Relaxed surfaces of NiCu2H (P4/nmm)

Miller indices refer to the conventional cell with roughly a = 2.6 Å, c = 11.2 Å. A slab's termination, or an adsorbate's site, needn't be the most stable one. Unless it was free, the lattice is the bulk crystal's, which may come from another functional.

A (001) slab (4 Cu, 2 H and 2 Ni atoms), relaxed in RPBE:
8
Lattice="2.5965 0 0 0 2.5965 0 0 0 23.6542" pbc="T T F"
H 0.649 0.649 6.918
Ni 1.947 1.947 7.254
Cu 0.649 0.649 9.088
Cu 1.947 1.947 10.909
Cu 0.649 0.649 12.745
Cu 1.947 1.947 14.566
Ni 0.649 0.649 16.4
H 1.947 1.947 16.737

A (001) slab with Cl added as an adsorbate (1 Cl, 32 Cu, 16 H and 16 Ni atoms), relaxed in RPBE with the first 32 atoms held:
65
Lattice="5.1929 5.1929 0 -5.1929 5.1929 0 0 0 23.6542" pbc="T T F"
H 0.649 0.649 5.668
H -1.947 3.246 5.668
H 0.649 3.246 5.668
H 3.246 3.246 5.668
H -1.947 5.842 5.668
H 0.649 5.842 5.668
H 3.246 5.842 5.668
H 0.649 8.438 5.668
Ni -0.649 1.947 6.004
Ni 1.947 1.947 6.004
Ni -3.246 4.544 6.004
Ni -0.649 4.544 6.004
Ni 1.947 4.544 6.004
Ni 4.544 4.544 6.004
Ni -0.649 7.14 6.004
Ni 1.947 7.14 6.004
Cu 0.649 0.649 7.838
Cu -1.947 3.246 7.838
Cu 0.649 3.246 7.838
Cu 3.246 3.246 7.838
Cu -1.947 5.842 7.838
Cu 0.649 5.842 7.838
Cu 3.246 5.842 7.838
Cu 0.649 8.438 7.838
Cu -0.649 1.947 9.659
Cu 1.947 1.947 9.659
Cu -3.246 4.544 9.659
Cu -0.649 4.544 9.659
Cu 1.947 4.544 9.659
Cu 4.544 4.544 9.659
Cu -0.649 7.14 9.659
Cu 1.947 7.14 9.659
Cu -1.953 3.245 11.492
Cu 0.649 3.239 11.477
Cu -4.544 5.829 11.492
Cu -1.953 5.842 11.492
Cu 0.649 5.849 11.477
Cu 3.251 5.842 11.492
Cu -1.942 8.438 11.492
Cu 0.649 8.451 11.492
Cu -0.631 1.93 13.307
Cu 1.929 1.93 13.307
Cu -3.262 4.544 13.348
Cu -0.64 4.544 13.277
Cu 1.938 4.544 13.277
Cu -0.631 7.157 13.307
Cu 1.929 7.157 13.307
Cu -0.633 9.737 13.348
Ni -1.89 3.223 15.112
Ni 3.188 3.223 15.112
Ni 0.649 3.269 15.127
Ni 0.649 5.819 15.127
Ni -1.89 5.865 15.112
Ni 3.188 5.865 15.112
H -2.935 4.544 15.172
H 4.233 4.544 15.172
Ni 0.649 0.711 15.288
Ni 0.649 8.376 15.288
H -0.659 1.981 15.489
H 1.957 1.981 15.489
H -0.604 4.544 15.476
H 1.903 4.544 15.476
H -0.659 7.107 15.489
H 1.957 7.107 15.489
Cl -4.544 4.544 17.177

A (001) slab with Cl added as an adsorbate (1 Cl, 32 Cu, 16 H and 16 Ni atoms), relaxed in RPBE with the first 32 atoms held:
65
Lattice="5.1929 5.1929 0 -5.1929 5.1929 0 0 0 23.6542" pbc="T T F"
H 0.649 0.649 5.668
H -1.947 3.246 5.668
H 0.649 3.246 5.668
H 3.246 3.246 5.668
H -1.947 5.842 5.668
H 0.649 5.842 5.668
H 3.246 5.842 5.668
H 0.649 8.438 5.668
Ni -0.649 1.947 6.004
Ni 1.947 1.947 6.004
Ni -3.246 4.544 6.004
Ni -0.649 4.544 6.004
Ni 1.947 4.544 6.004
Ni 4.544 4.544 6.004
Ni -0.649 7.14 6.004
Ni 1.947 7.14 6.004
Cu 0.649 0.649 7.838
Cu -1.947 3.246 7.838
Cu 0.649 3.246 7.838
Cu 3.246 3.246 7.838
Cu -1.947 5.842 7.838
Cu 0.649 5.842 7.838
Cu 3.246 5.842 7.838
Cu 0.649 8.438 7.838
Cu -0.649 1.947 9.659
Cu 1.947 1.947 9.659
Cu -3.246 4.544 9.659
Cu -0.649 4.544 9.659
Cu 1.947 4.544 9.659
Cu 4.544 4.544 9.659
Cu -0.649 7.14 9.659
Cu 1.947 7.14 9.659
Cu 0.649 0.649 11.49
Cu -1.947 3.246 11.491
Cu 0.649 3.24 11.489
Cu 3.246 3.246 11.491
Cu -1.953 5.842 11.489
Cu 0.649 5.842 11.481
Cu 3.251 5.842 11.489
Cu 0.649 8.444 11.489
Cu -0.634 1.932 13.326
Cu 1.932 1.932 13.326
Cu -0.648 4.545 13.294
Cu 1.946 4.545 13.294
Cu -3.261 4.559 13.326
Cu 4.559 4.559 13.326
Cu -0.648 7.139 13.294
Cu 1.946 7.139 13.294
Ni -1.947 3.246 15.11
Ni 3.246 3.246 15.11
Ni 0.649 3.275 15.145
Ni -1.918 5.842 15.145
Ni 0.649 5.842 15.131
Ni 3.216 5.842 15.145
Ni 0.649 8.409 15.145
Ni 0.649 0.649 15.311
H -0.733 2.031 15.336
H 2.031 2.031 15.336
H -3.162 4.46 15.336
H 4.46 4.46 15.336
H -0.636 4.557 15.478
H 1.934 4.557 15.478
H -0.636 7.127 15.478
H 1.934 7.127 15.478
Cl 0.649 0.649 17.508

A (001) slab with OH added as an adsorbate (32 Cu, 17 H, 16 Ni and 1 O atoms), relaxed in RPBE with the first 32 atoms held:
66
Lattice="5.1929 5.1929 0 -5.1929 5.1929 0 0 0 23.6542" pbc="T T F"
H 0.649 0.649 5.668
H -1.947 3.246 5.668
H 0.649 3.246 5.668
H 3.246 3.246 5.668
H -1.947 5.842 5.668
H 0.649 5.842 5.668
H 3.246 5.842 5.668
H 0.649 8.438 5.668
Ni -0.649 1.947 6.004
Ni 1.947 1.947 6.004
Ni -3.246 4.544 6.004
Ni -0.649 4.544 6.004
Ni 1.947 4.544 6.004
Ni 4.544 4.544 6.004
Ni -0.649 7.14 6.004
Ni 1.947 7.14 6.004
Cu 0.649 0.649 7.838
Cu -1.947 3.246 7.838
Cu 0.649 3.246 7.838
Cu 3.246 3.246 7.838
Cu -1.947 5.842 7.838
Cu 0.649 5.842 7.838
Cu 3.246 5.842 7.838
Cu 0.649 8.438 7.838
Cu -0.649 1.947 9.659
Cu 1.947 1.947 9.659
Cu -3.246 4.544 9.659
Cu -0.649 4.544 9.659
Cu 1.947 4.544 9.659
Cu 4.544 4.544 9.659
Cu -0.649 7.14 9.659
Cu 1.947 7.14 9.659
Cu 0.649 0.657 11.477
Cu -1.941 3.245 11.493
Cu 3.239 3.247 11.494
Cu 0.65 3.26 11.492
Cu -1.941 5.842 11.493
Cu 0.65 5.827 11.492
Cu 3.239 5.841 11.494
Cu 0.649 8.431 11.477
Cu -0.629 1.965 13.305
Cu 1.928 1.967 13.306
Cu -3.255 4.544 13.277
Cu -0.635 4.544 13.35
Cu -0.629 7.122 13.305
Cu 1.928 7.121 13.306
Cu -0.638 9.737 13.278
Cu 1.931 4.544 13.356
Ni -2.01 3.216 15.115
Ni -4.541 5.825 15.127
Ni -2.01 5.871 15.115
Ni 3.312 5.874 15.117
Ni -1.881 8.407 15.117
Ni 0.652 8.456 15.127
H -1.03 4.544 15.208
H 2.315 4.544 15.184
Ni 0.641 3.186 15.295
Ni 0.641 5.901 15.295
H -0.672 1.936 15.521
H -3.298 4.544 15.483
H -3.222 7.125 15.504
H -0.672 7.151 15.521
H 1.971 7.156 15.504
H -0.594 9.737 15.474
O 0.7 4.544 16.754
H -0.159 4.544 17.21

A (001) slab with OH added as an adsorbate (32 Cu, 17 H, 16 Ni and 1 O atoms), relaxed in RPBE with the first 32 atoms held:
66
Lattice="5.1929 5.1929 0 -5.1929 5.1929 0 0 0 23.6542" pbc="T T F"
H 0.649 0.649 5.668
H -1.947 3.246 5.668
H 0.649 3.246 5.668
H 3.246 3.246 5.668
H -1.947 5.842 5.668
H 0.649 5.842 5.668
H 3.246 5.842 5.668
H 0.649 8.438 5.668
Ni -0.649 1.947 6.004
Ni 1.947 1.947 6.004
Ni -3.246 4.544 6.004
Ni -0.649 4.544 6.004
Ni 1.947 4.544 6.004
Ni 4.544 4.544 6.004
Ni -0.649 7.14 6.004
Ni 1.947 7.14 6.004
Cu 0.649 0.649 7.838
Cu -1.947 3.246 7.838
Cu 0.649 3.246 7.838
Cu 3.246 3.246 7.838
Cu -1.947 5.842 7.838
Cu 0.649 5.842 7.838
Cu 3.246 5.842 7.838
Cu 0.649 8.438 7.838
Cu -0.649 1.947 9.659
Cu 1.947 1.947 9.659
Cu -3.246 4.544 9.659
Cu -0.649 4.544 9.659
Cu 1.947 4.544 9.659
Cu 4.544 4.544 9.659
Cu -0.649 7.14 9.659
Cu 1.947 7.14 9.659
Cu -1.95 3.246 11.493
Cu 0.649 3.24 11.491
Cu -4.544 5.839 11.493
Cu -1.955 5.841 11.491
Cu 0.649 5.843 11.484
Cu 3.253 5.841 11.491
Cu -1.945 8.439 11.493
Cu 0.649 8.445 11.495
Cu -0.633 1.929 13.327
Cu -0.652 4.544 13.294
Cu 1.95 4.544 13.294
Cu -3.264 4.563 13.339
Cu 4.562 4.563 13.339
Cu -3.261 7.122 13.327
Cu -0.652 7.138 13.298
Cu 1.951 7.138 13.298
Ni -1.941 3.231 15.115
Ni 0.649 3.287 15.136
Ni -1.917 5.832 15.147
Ni 0.649 5.844 15.123
Ni 3.215 5.832 15.147
Ni -1.954 8.424 15.115
Ni 0.649 8.413 15.139
Ni 0.649 0.703 15.365
H -0.692 2.069 15.404
H 1.99 2.069 15.404
H -3.156 4.411 15.361
H -0.739 9.604 15.361
H -0.635 4.556 15.476
H 1.933 4.556 15.476
H -0.645 7.127 15.472
H 1.943 7.127 15.472
O -4.544 5.725 17.209
H 0.649 1.403 17.644

A (001) slab (32 Cu, 16 H and 16 Ni atoms), relaxed in RPBE with the first 32 atoms held:
64
Lattice="5.1929 5.1929 0 -5.1929 5.1929 0 0 0 23.6542" pbc="T T F"
H 0.649 0.649 5.668
H -1.947 3.246 5.668
H 0.649 3.246 5.668
H 3.246 3.246 5.668
H -1.947 5.842 5.668
H 0.649 5.842 5.668
H 3.246 5.842 5.668
H 0.649 8.438 5.668
Ni -0.649 1.947 6.004
Ni 1.947 1.947 6.004
Ni -3.246 4.544 6.004
Ni -0.649 4.544 6.004
Ni 1.947 4.544 6.004
Ni 4.544 4.544 6.004
Ni -0.649 7.14 6.004
Ni 1.947 7.14 6.004
Cu 0.649 0.649 7.838
Cu -1.947 3.246 7.838
Cu 0.649 3.246 7.838
Cu 3.246 3.246 7.838
Cu -1.947 5.842 7.838
Cu 0.649 5.842 7.838
Cu 3.246 5.842 7.838
Cu 0.649 8.438 7.838
Cu -0.649 1.947 9.659
Cu 1.947 1.947 9.659
Cu -3.246 4.544 9.659
Cu -0.649 4.544 9.659
Cu 1.947 4.544 9.659
Cu 4.544 4.544 9.659
Cu -0.649 7.14 9.659
Cu 1.947 7.14 9.659
Cu 0.649 0.649 11.486
Cu -1.947 3.246 11.486
Cu 0.649 3.246 11.486
Cu 3.245 3.246 11.486
Cu -1.947 5.842 11.486
Cu 0.649 5.842 11.486
Cu 3.245 5.842 11.486
Cu 0.649 8.439 11.486
Cu -0.649 1.947 13.306
Cu 1.947 1.947 13.306
Cu -3.246 4.544 13.307
Cu -0.649 4.544 13.306
Cu 1.947 4.544 13.306
Cu 4.543 4.544 13.307
Cu -0.649 7.141 13.306
Cu 1.947 7.141 13.306
Ni -1.948 3.246 15.138
Ni 0.649 3.243 15.136
Ni 3.246 3.246 15.138
Ni -4.544 5.841 15.139
Ni -1.948 5.842 15.138
Ni 0.649 5.845 15.136
Ni 3.246 5.842 15.138
Ni 0.649 8.44 15.139
H -0.649 1.944 15.467
H -3.246 4.544 15.467
H -0.656 4.544 15.462
H 1.954 4.544 15.461
H 4.544 4.544 15.466
H -3.244 7.137 15.467
H -0.649 7.144 15.467
H 1.949 7.144 15.467
